Relaxed structures: In0.1875Al0.25Ga0.5625As/GaAs0.5625P0.4375 on GaAs(001)

Each layer is strained to the substrate's lattice, and an alloy is one quasirandom cell.

A superlattice of the two layers (Al7As39Ga36In5P9), relaxed in r2SCAN:
96
Lattice="7.9917 0 0 0 7.9917 0 0 0 33.851" pbc="T T T"
Ga 4.021 4.013 0.679
Ga 7.951 3.978 0.74
Al 4.017 7.965 0.744
In 7.964 0.012 0.793
As 2.017 3.917 2.069
As 2.106 0.095 2.22
As 5.957 4.001 2.184
As 5.876 7.982 2.321
Ga 2.051 2.052 3.641
Al 5.955 2.034 3.652
In 2.034 5.956 3.66
Al 5.953 5.955 3.672
As 0.009 2.098 4.998
As 4.001 2.02 5.134
As 7.897 5.896 5.106
As 4.086 5.992 5.224
Ga 4.006 0.028 6.593
In 7.982 0.029 6.565
Ga 4.006 3.985 6.58
Ga 7.983 3.97 6.567
As 2.01 3.994 7.977
As 5.985 3.987 7.992
As 2.085 0.003 8.088
As 5.906 0.012 8.108
Ga 2.038 2.036 9.447
Ga 5.962 2.04 9.442
Ga 2.037 5.957 9.448
Al 5.963 5.958 9.447
As 7.984 2.084 10.781
As 0.002 5.896 10.8
As 4.013 2.018 10.901
As 4.002 5.974 10.925
Al 4.015 0.015 12.314
In 7.967 0.006 12.306
Ga 4.005 3.98 12.347
Ga 7.982 3.975 12.3
As 1.984 3.906 13.714
As 2.091 0.1 13.766
As 6.007 3.994 13.776
As 5.894 7.987 13.86
Ga 2.005 2.007 15.249
Al 5.988 2.014 15.226
In 2.013 5.99 15.245
Al 5.981 5.973 15.232
As 4.007 2.012 16.663
As 7.983 1.989 16.658
As 7.892 6.004 16.726
As 4.099 5.984 16.756
Ga 4.051 0.024 18.11
Ga 7.935 0.008 18.126
Ga 4.009 3.974 18.109
Ga 7.981 3.988 18.086
P 5.986 0.014 19.491
As 1.998 4 19.49
As 5.997 3.98 19.504
As 2.005 7.989 19.477
Ga 5.956 6.04 20.846
Ga 5.993 1.949 20.852
Ga 1.998 1.994 20.886
Ga 2.043 5.999 20.907
P 4.022 6.001 22.232
As 7.972 6.002 22.249
As 4.012 1.991 22.266
As 7.974 1.989 22.27
Ga 4.049 4.054 23.606
Ga 4.043 7.934 23.614
Ga 7.937 4.001 23.657
Ga 7.943 7.985 23.666
As 2.012 4.014 24.993
P 5.977 4.011 24.993
As 2.011 7.973 24.987
P 5.979 7.975 24.989
Ga 5.945 1.995 26.284
Ga 5.991 5.996 26.328
Ga 2.05 1.988 26.366
Ga 1.997 6.004 26.412
P 4.021 1.982 27.676
As 7.97 1.989 27.69
P 4.016 6.008 27.671
P 7.968 6.002 27.683
Ga 4.007 4.001 28.942
Ga 7.981 4.052 29.026
Ga 4.046 7.984 29.016
Ga 7.937 7.934 29.064
As 2.034 4.015 30.376
As 5.957 4.018 30.382
As 2.011 7.971 30.404
P 5.975 7.964 30.408
Ga 5.973 1.963 31.7
Ga 2.014 2.008 31.767
Ga 2.07 5.982 31.831
Ga 5.922 6.022 31.795
As 7.961 2.07 33.091
As 7.981 5.916 33.13
As 4.024 1.974 33.166
P 4.006 6.008 33.221
